Relaxed surfaces of Ag2SnTeSe2 (Cmc21)

Miller indices refer to the conventional cell with roughly a = 13.0 Å, b = 7.7 Å, c = 7.3 Å. A slab's termination, or an adsorbate's site, needn't be the most stable one. Unless it was free, the lattice is the bulk crystal's, which may come from another functional.

A (110) slab (8 Ag, 8 Se, 4 Sn and 4 Te atoms), relaxed in r2SCAN+rVV10:
24
Lattice="7.2458 0 0 0 7.4238 0 0 0 25.2679" pbc="T T F"
Te 2.426 1.397 6.884
Se 6.143 6.13 7.268
Sn 0.083 0.738 7.998
Ag 3.708 6.721 8.032
Se 2.682 4.661 9.344
Ag 0.083 4.845 9.256
Ag 3.472 2.014 9.365
Se 6.116 2.443 9.365
Ag 0.018 1.152 11.333
Sn 3.259 5.918 11.445
Te 6.098 5.974 11.549
Se 2.618 0.937 11.624
Se 6.241 2.103 13.644
Te 2.475 4.49 13.719
Sn 6.882 4.546 13.823
Ag 3.641 1.888 13.935
Se 2.494 0.597 15.903
Ag 7.095 1.026 15.903
Se 6.305 5.803 15.924
Ag 3.706 5.619 16.012
Ag 0.085 3.743 17.236
Sn 3.706 2.302 17.27
Se 2.52 4.334 18
Te 6.049 1.643 18.384

A (101) slab (16 Ag, 16 Se, 8 Sn and 8 Te atoms), relaxed in r2SCAN+rVV10 with the first 18 atoms held:
48
Lattice="7.5569 0 0 0 14.6916 0 0 0 26.1047" pbc="T T F"
Ag 6.386 7.285 11.33
Ag 4.949 14.631 11.33
Te 5.085 4.813 11.437
Te 6.251 12.159 11.437
Sn 2.389 5.202 12.123
Sn 1.389 12.548 12.123
Se 1.263 3.002 12.601
Se 2.515 10.348 12.601
Ag 6.386 3.452 13.503
Ag 4.949 10.798 13.503
Se 5.042 1.183 13.633
Se 6.294 8.529 13.633
Ag 2.608 1.726 14.482
Ag 1.171 9.072 14.482
Te 2.472 6.6 14.589
Te 1.306 13.946 14.589
Sn 5.168 6.989 15.274
Sn 6.168 14.335 15.274
Se 6.574 4.824 7.349
Se 4.761 12.17 7.349
Te 2.766 2.74 7.859
Te 1.012 10.085 7.859
Ag 5.765 6.899 8.433
Ag 5.571 14.245 8.433
Sn 5.173 3.415 8.901
Ag 1.214 4.737 8.852
Sn 6.163 10.761 8.901
Ag 2.565 12.083 8.852
Se 6.52 1.431 9.749
Se 4.815 8.777 9.749
Ag 1.586 2.04 10.186
Ag 2.192 9.386 10.186
Se 1.294 6.773 10.497
Se 2.485 14.119 10.497
Se 6.446 4.85 15.738
Se 4.889 12.196 15.738
Ag 4.987 2.96 16.747
Se 2.424 3.29 16.699
Ag 6.348 10.306 16.747
Se 1.354 10.636 16.699
Ag 1.099 5.863 16.835
Ag 2.68 13.208 16.835
Sn 1.569 1.173 17.715
Sn 2.209 8.519 17.715
Te 6.337 0.821 17.866
Te 4.998 8.167 17.866
Se 0.753 7.082 19.059
Se 3.026 14.428 19.059
